Relaxed crystal structures

HoAs (Fm-3m), relaxed in PBE:
{"group": "Fm-3m", "cell": {"a": 5.789}, "sites": [["Ho", "4a", 0, 0, 0], ["As", "4b", 0.5, 0.5, 0.5]]}
